Relaxed surfaces of Cu2Fe15Co12Ga3 (P4/mmm)

Miller indices refer to the conventional cell with roughly a = 4.0 Å, c = 22.8 Å. A slab's termination, or an adsorbate's site, needn't be the most stable one. Unless it was free, the lattice is the bulk crystal's, which may come from another functional.

A (001) slab (12 Co, 2 Cu, 15 Fe and 3 Ga atoms, net moment 63.1 μB), relaxed in r2SCAN with the first 20 atoms held:
32
Lattice="4.0127 0 0 0 4.0127 0 0 0 35.6974" pbc="T T F"
Ga 0 0 11.416
Fe 2.006 2.006 11.402
Co 2.006 0 12.869
Co 0 2.006 12.869
Fe 0 0 14.256
Fe 2.006 2.006 14.255
Co 2.006 0 15.643
Co 0 2.006 15.643
Ga 0 0 17.104
Fe 2.006 2.006 17.104
Co 2.006 0 18.564
Co 0 2.006 18.564
Fe 0 0 19.951
Fe 2.006 2.006 19.953
Co 2.006 0 21.338
Co 0 2.006 21.338
Ga 0 0 22.792
Fe 2.006 2.006 22.805
Co 2.006 0 24.264
Co 0 2.006 24.264
Fe 2.006 0 7.088
Fe 0 2.006 7.088
Fe 2.006 2.006 8.537
Fe 0 0 8.58
Co 2.006 0 9.95
Co 0 2.006 9.95
Fe 0 0 25.616
Fe 2.006 2.006 25.653
Fe 2.006 0 27.162
Fe 0 2.006 27.162
Cu 0 0 28.62
Cu 2.006 2.006 28.62

A (001) slab with H added as an adsorbate (24 Co, 4 Cu, 30 Fe, 6 Ga and 1 H atoms, net moment 125.6 μB), relaxed in r2SCAN with the first 52 atoms held:
65
Lattice="4.0127 4.0127 0 -4.0127 4.0127 0 0 0 35.6974" pbc="T T F"
Cu 0 0 5.828
Cu -2.006 2.006 5.828
Cu 2.006 2.006 5.828
Cu 0 4.013 5.828
Fe 0 2.006 7.286
Fe -2.006 4.013 7.286
Fe 2.006 4.013 7.286
Fe 0 6.019 7.286
Fe 0 0 8.831
Fe -2.006 2.006 8.795
Fe 2.006 2.006 8.795
Fe 0 4.013 8.831
Co 0 2.006 10.183
Co -2.006 4.013 10.183
Co 2.006 4.013 10.183
Co 0 6.019 10.183
Fe -2.006 2.006 11.642
Fe 2.006 2.006 11.642
Ga 0 0 11.656
Ga 0 4.013 11.656
Co 0 2.006 13.109
Co -2.006 4.013 13.109
Co 2.006 4.013 13.109
Co 0 6.019 13.109
Fe 0 0 14.497
Fe -2.006 2.006 14.495
Fe 2.006 2.006 14.495
Fe 0 4.013 14.497
Co 0 2.006 15.883
Co -2.006 4.013 15.883
Co 2.006 4.013 15.883
Co 0 6.019 15.883
Ga 0 0 17.344
Fe -2.006 2.006 17.344
Fe 2.006 2.006 17.344
Ga 0 4.013 17.344
Co 0 2.006 18.805
Co -2.006 4.013 18.805
Co 2.006 4.013 18.805
Co 0 6.019 18.805
Fe 0 0 20.191
Fe -2.006 2.006 20.193
Fe 2.006 2.006 20.193
Fe 0 4.013 20.191
Co 0 2.006 21.578
Co -2.006 4.013 21.578
Co 2.006 4.013 21.578
Co 0 6.019 21.578
Ga 0 0 23.032
Fe -2.006 2.006 23.046
Fe 2.006 2.006 23.046
Ga 0 4.013 23.032
Co 0.005 1.996 24.502
Co -2.017 4.017 24.502
Co 1.998 4.022 24.493
Co 0.009 6.011 24.493
Fe -1.987 2.026 25.91
Fe 2.025 2.025 25.883
Fe -0.024 3.989 25.871
Fe 4 4 25.858
Fe 1.911 4.099 27.317
Fe 0.086 5.924 27.317
Fe 0.086 1.944 27.407
Fe -2.069 4.098 27.407
H 1.019 1.019 28.527

A (001) slab with H added as an adsorbate (24 Co, 4 Cu, 30 Fe, 6 Ga and 1 H atoms, net moment 125.5 μB), relaxed in r2SCAN with the first 52 atoms held:
65
Lattice="4.0127 4.0127 0 -4.0127 4.0127 0 0 0 35.6974" pbc="T T F"
Cu 0 0 5.828
Cu -2.006 2.006 5.828
Cu 2.006 2.006 5.828
Cu 0 4.013 5.828
Fe 0 2.006 7.286
Fe -2.006 4.013 7.286
Fe 2.006 4.013 7.286
Fe 0 6.019 7.286
Fe 0 0 8.831
Fe -2.006 2.006 8.795
Fe 2.006 2.006 8.795
Fe 0 4.013 8.831
Co 0 2.006 10.183
Co -2.006 4.013 10.183
Co 2.006 4.013 10.183
Co 0 6.019 10.183
Fe -2.006 2.006 11.642
Fe 2.006 2.006 11.642
Ga 0 0 11.656
Ga 0 4.013 11.656
Co 0 2.006 13.109
Co -2.006 4.013 13.109
Co 2.006 4.013 13.109
Co 0 6.019 13.109
Fe 0 0 14.497
Fe -2.006 2.006 14.495
Fe 2.006 2.006 14.495
Fe 0 4.013 14.497
Co 0 2.006 15.883
Co -2.006 4.013 15.883
Co 2.006 4.013 15.883
Co 0 6.019 15.883
Ga 0 0 17.344
Fe -2.006 2.006 17.344
Fe 2.006 2.006 17.344
Ga 0 4.013 17.344
Co 0 2.006 18.805
Co -2.006 4.013 18.805
Co 2.006 4.013 18.805
Co 0 6.019 18.805
Fe 0 0 20.191
Fe -2.006 2.006 20.193
Fe 2.006 2.006 20.193
Fe 0 4.013 20.191
Co 0 2.006 21.578
Co -2.006 4.013 21.578
Co 2.006 4.013 21.578
Co 0 6.019 21.578
Ga 0 0 23.032
Fe -2.006 2.006 23.046
Fe 2.006 2.006 23.046
Ga 0 4.013 23.032
Co -0.008 2.006 24.495
Co -1.996 4.017 24.494
Co 2.018 4.008 24.494
Co -0.015 6.019 24.495
Fe 1.985 2.007 25.922
Fe -3.99 4.013 25.854
Fe 0.022 4.012 25.852
Fe 1.986 6.018 25.899
Fe -0.169 2.012 27.36
Fe -1.867 4.005 27.365
Fe 2.148 4.019 27.366
Fe -0.099 6.011 27.369
H -1.947 6.019 27.744

A (001) slab (24 Co, 4 Cu, 30 Fe and 6 Ga atoms, net moment 125.9 μB), relaxed in r2SCAN with the first 52 atoms held:
64
Lattice="4.0127 4.0127 0 -4.0127 4.0127 0 0 0 35.6974" pbc="T T F"
Cu 0 0 5.828
Cu -2.006 2.006 5.828
Cu 2.006 2.006 5.828
Cu 0 4.013 5.828
Fe 0 2.006 7.286
Fe -2.006 4.013 7.286
Fe 2.006 4.013 7.286
Fe 0 6.019 7.286
Fe 0 0 8.831
Fe -2.006 2.006 8.795
Fe 2.006 2.006 8.795
Fe 0 4.013 8.831
Co 0 2.006 10.183
Co -2.006 4.013 10.183
Co 2.006 4.013 10.183
Co 0 6.019 10.183
Fe -2.006 2.006 11.642
Fe 2.006 2.006 11.642
Ga 0 0 11.656
Ga 0 4.013 11.656
Co 0 2.006 13.109
Co -2.006 4.013 13.109
Co 2.006 4.013 13.109
Co 0 6.019 13.109
Fe 0 0 14.497
Fe -2.006 2.006 14.495
Fe 2.006 2.006 14.495
Fe 0 4.013 14.497
Co 0 2.006 15.883
Co -2.006 4.013 15.883
Co 2.006 4.013 15.883
Co 0 6.019 15.883
Ga 0 0 17.344
Fe -2.006 2.006 17.344
Fe 2.006 2.006 17.344
Ga 0 4.013 17.344
Co 0 2.006 18.805
Co -2.006 4.013 18.805
Co 2.006 4.013 18.805
Co 0 6.019 18.805
Fe 0 0 20.191
Fe -2.006 2.006 20.193
Fe 2.006 2.006 20.193
Fe 0 4.013 20.191
Co 0 2.006 21.578
Co -2.006 4.013 21.578
Co 2.006 4.013 21.578
Co 0 6.019 21.578
Ga 0 0 23.032
Fe -2.006 2.006 23.046
Fe 2.006 2.006 23.046
Ga 0 4.013 23.032
Co -0.01 2.006 24.496
Co -1.999 4.013 24.496
Co 2.014 4.013 24.496
Co -0.01 6.019 24.496
Fe 1.988 2.006 25.898
Fe -3.999 4.012 25.869
Fe 0.014 4.013 25.868
Fe 1.988 6.019 25.897
Fe -0.111 2.008 27.361
Fe -1.905 4.022 27.371
Fe 2.11 4.004 27.37
Fe -0.1 6.017 27.367

A (001) slab with N added as an adsorbate (24 Co, 4 Cu, 30 Fe, 6 Ga and 1 N atoms, net moment 126 μB), relaxed in r2SCAN with the first 52 atoms held:
65
Lattice="4.0127 4.0127 0 -4.0127 4.0127 0 0 0 35.6974" pbc="T T F"
Cu 0 0 5.828
Cu -2.006 2.006 5.828
Cu 2.006 2.006 5.828
Cu 0 4.013 5.828
Fe 0 2.006 7.286
Fe -2.006 4.013 7.286
Fe 2.006 4.013 7.286
Fe 0 6.019 7.286
Fe 0 0 8.831
Fe -2.006 2.006 8.795
Fe 2.006 2.006 8.795
Fe 0 4.013 8.831
Co 0 2.006 10.183
Co -2.006 4.013 10.183
Co 2.006 4.013 10.183
Co 0 6.019 10.183
Fe -2.006 2.006 11.642
Fe 2.006 2.006 11.642
Ga 0 0 11.656
Ga 0 4.013 11.656
Co 0 2.006 13.109
Co -2.006 4.013 13.109
Co 2.006 4.013 13.109
Co 0 6.019 13.109
Fe 0 0 14.497
Fe -2.006 2.006 14.495
Fe 2.006 2.006 14.495
Fe 0 4.013 14.497
Co 0 2.006 15.883
Co -2.006 4.013 15.883
Co 2.006 4.013 15.883
Co 0 6.019 15.883
Ga 0 0 17.344
Fe -2.006 2.006 17.344
Fe 2.006 2.006 17.344
Ga 0 4.013 17.344
Co 0 2.006 18.805
Co -2.006 4.013 18.805
Co 2.006 4.013 18.805
Co 0 6.019 18.805
Fe 0 0 20.191
Fe -2.006 2.006 20.193
Fe 2.006 2.006 20.193
Fe 0 4.013 20.191
Co 0 2.006 21.578
Co -2.006 4.013 21.578
Co 2.006 4.013 21.578
Co 0 6.019 21.578
Ga 0 0 23.032
Fe -2.006 2.006 23.046
Fe 2.006 2.006 23.046
Ga 0 4.013 23.032
Co 0 1.99 24.501
Co -2.024 4.014 24.501
Co 2.024 4.014 24.501
Co 0 6.039 24.501
Fe 0 4.016 25.751
Fe 0 0.002 25.931
Fe -2.005 2.009 25.923
Fe 2.005 2.009 25.923
Fe 0 2.055 27.381
Fe -1.96 4.016 27.381
Fe 1.96 4.016 27.381
Fe 0 5.976 27.38
N 0 4.015 27.813

A (001) slab with H added as an adsorbate (24 Co, 4 Cu, 30 Fe, 6 Ga and 1 H atoms, net moment 125.8 μB), relaxed in r2SCAN with the first 52 atoms held:
65
Lattice="4.0127 4.0127 0 -4.0127 4.0127 0 0 0 35.6974" pbc="T T F"
Cu 0 0 5.828
Cu -2.006 2.006 5.828
Cu 2.006 2.006 5.828
Cu 0 4.013 5.828
Fe 0 2.006 7.286
Fe -2.006 4.013 7.286
Fe 2.006 4.013 7.286
Fe 0 6.019 7.286
Fe 0 0 8.831
Fe -2.006 2.006 8.795
Fe 2.006 2.006 8.795
Fe 0 4.013 8.831
Co 0 2.006 10.183
Co -2.006 4.013 10.183
Co 2.006 4.013 10.183
Co 0 6.019 10.183
Fe -2.006 2.006 11.642
Fe 2.006 2.006 11.642
Ga 0 0 11.656
Ga 0 4.013 11.656
Co 0 2.006 13.109
Co -2.006 4.013 13.109
Co 2.006 4.013 13.109
Co 0 6.019 13.109
Fe 0 0 14.497
Fe -2.006 2.006 14.495
Fe 2.006 2.006 14.495
Fe 0 4.013 14.497
Co 0 2.006 15.883
Co -2.006 4.013 15.883
Co 2.006 4.013 15.883
Co 0 6.019 15.883
Ga 0 0 17.344
Fe -2.006 2.006 17.344
Fe 2.006 2.006 17.344
Ga 0 4.013 17.344
Co 0 2.006 18.805
Co -2.006 4.013 18.805
Co 2.006 4.013 18.805
Co 0 6.019 18.805
Fe 0 0 20.191
Fe -2.006 2.006 20.193
Fe 2.006 2.006 20.193
Fe 0 4.013 20.191
Co 0 2.006 21.578
Co -2.006 4.013 21.578
Co 2.006 4.013 21.578
Co 0 6.019 21.578
Ga 0 0 23.032
Fe -2.006 2.006 23.046
Fe 2.006 2.006 23.046
Ga 0 4.013 23.032
Co 0.002 1.99 24.496
Co -2.023 4.015 24.496
Co 2.022 4.011 24.495
Co -0.002 6.035 24.495
Fe 0.001 4.013 25.799
Fe -2.006 2.007 25.931
Fe 2.007 2.008 25.94
Fe 4.011 4.012 25.866
Fe -0.014 2.142 27.369
Fe -1.875 3.996 27.37
Fe 1.869 4.036 27.371
Fe 0.016 5.884 27.37
H -1.986 5.999 27.738

A (001) slab with H added as an adsorbate (24 Co, 4 Cu, 30 Fe, 6 Ga and 1 H atoms, net moment 125.8 μB), relaxed in r2SCAN with the first 52 atoms held:
65
Lattice="4.0127 4.0127 0 -4.0127 4.0127 0 0 0 35.6974" pbc="T T F"
Cu 0 0 5.828
Cu -2.006 2.006 5.828
Cu 2.006 2.006 5.828
Cu 0 4.013 5.828
Fe 0 2.006 7.286
Fe -2.006 4.013 7.286
Fe 2.006 4.013 7.286
Fe 0 6.019 7.286
Fe 0 0 8.831
Fe -2.006 2.006 8.795
Fe 2.006 2.006 8.795
Fe 0 4.013 8.831
Co 0 2.006 10.183
Co -2.006 4.013 10.183
Co 2.006 4.013 10.183
Co 0 6.019 10.183
Fe -2.006 2.006 11.642
Fe 2.006 2.006 11.642
Ga 0 0 11.656
Ga 0 4.013 11.656
Co 0 2.006 13.109
Co -2.006 4.013 13.109
Co 2.006 4.013 13.109
Co 0 6.019 13.109
Fe 0 0 14.497
Fe -2.006 2.006 14.495
Fe 2.006 2.006 14.495
Fe 0 4.013 14.497
Co 0 2.006 15.883
Co -2.006 4.013 15.883
Co 2.006 4.013 15.883
Co 0 6.019 15.883
Ga 0 0 17.344
Fe -2.006 2.006 17.344
Fe 2.006 2.006 17.344
Ga 0 4.013 17.344
Co 0 2.006 18.805
Co -2.006 4.013 18.805
Co 2.006 4.013 18.805
Co 0 6.019 18.805
Fe 0 0 20.191
Fe -2.006 2.006 20.193
Fe 2.006 2.006 20.193
Fe 0 4.013 20.191
Co 0 2.006 21.578
Co -2.006 4.013 21.578
Co 2.006 4.013 21.578
Co 0 6.019 21.578
Ga 0 0 23.032
Fe -2.006 2.006 23.046
Fe 2.006 2.006 23.046
Ga 0 4.013 23.032
Co 0 1.983 24.503
Co -2.029 4.013 24.503
Co 2.029 4.013 24.503
Co 0 6.042 24.503
Fe 0 4.013 25.773
Fe 0 0 25.908
Fe -2.006 2.006 25.92
Fe 2.006 2.006 25.92
Fe 0 2.159 27.384
Fe -1.853 4.012 27.384
Fe 1.853 4.012 27.384
Fe 0 5.866 27.384
H 0 4.012 28.062

A (001) slab (24 Co, 4 Cu, 30 Fe and 6 Ga atoms, net moment 125.9 μB), relaxed in r2SCAN with the first 52 atoms held:
64
Lattice="4.0127 4.0127 0 -4.0127 4.0127 0 0 0 35.6974" pbc="T T F"
Cu 0 0 5.828
Cu -2.006 2.006 5.828
Cu 2.006 2.006 5.828
Cu 0 4.013 5.828
Fe 0 2.006 7.286
Fe -2.006 4.013 7.286
Fe 2.006 4.013 7.286
Fe 0 6.019 7.286
Fe 0 0 8.831
Fe -2.006 2.006 8.795
Fe 2.006 2.006 8.795
Fe 0 4.013 8.831
Co 0 2.006 10.183
Co -2.006 4.013 10.183
Co 2.006 4.013 10.183
Co 0 6.019 10.183
Fe -2.006 2.006 11.642
Fe 2.006 2.006 11.642
Ga 0 0 11.656
Ga 0 4.013 11.656
Co 0 2.006 13.109
Co -2.006 4.013 13.109
Co 2.006 4.013 13.109
Co 0 6.019 13.109
Fe 0 0 14.497
Fe -2.006 2.006 14.495
Fe 2.006 2.006 14.495
Fe 0 4.013 14.497
Co 0 2.006 15.883
Co -2.006 4.013 15.883
Co 2.006 4.013 15.883
Co 0 6.019 15.883
Ga 0 0 17.344
Fe -2.006 2.006 17.344
Fe 2.006 2.006 17.344
Ga 0 4.013 17.344
Co 0 2.006 18.805
Co -2.006 4.013 18.805
Co 2.006 4.013 18.805
Co 0 6.019 18.805
Fe 0 0 20.191
Fe -2.006 2.006 20.193
Fe 2.006 2.006 20.193
Fe 0 4.013 20.191
Co 0 2.006 21.578
Co -2.006 4.013 21.578
Co 2.006 4.013 21.578
Co 0 6.019 21.578
Ga 0 0 23.032
Fe -2.006 2.006 23.046
Fe 2.006 2.006 23.046
Ga 0 4.013 23.032
Co 0 1.992 24.493
Co -2.021 4.013 24.493
Co 2.021 4.012 24.493
Co 0 6.034 24.493
Fe 0 4.013 25.813
Fe 0 0 25.883
Fe -2.006 2.006 25.914
Fe 2.006 2.006 25.914
Fe 0 2.123 27.353
Fe -1.889 4.012 27.353
Fe 1.891 4.014 27.353
Fe -0.001 5.903 27.352
